Relaxed crystal structures

CuTeCl (P4122), relaxed in r2SCAN+rVV10:
{"group": "P4_122", "cell": {"a": 8.119, "c": 4.622}, "sites": [["Te", "4c", 0.1569, 0.1569, 0.375], ["Cu", "4a", 0, 0.3396, 0], ["Cl", "4b", 0.5, 0.1831, 0]]}

Cu3Te4Cl3 (C2221), relaxed in r2SCAN+rVV10:
{"group": "C222_1", "cell": {"a": 16.381, "b": 14.409, "c": 4.63}, "sites": [["Te", "8c", 0.0775, 0.1904, 0.3797], ["Te", "8c", 0.0797, 0.3649, 0.6451], ["Cu", "8c", 0.1679, 0.2637, 0.9734], ["Cu", "4b", 0, 0.9086, 0.25], ["Cl", "8c", 0.2544, 0.3503, 0.2615], ["Cl", "4a", 0.0897, 0, 0]]}
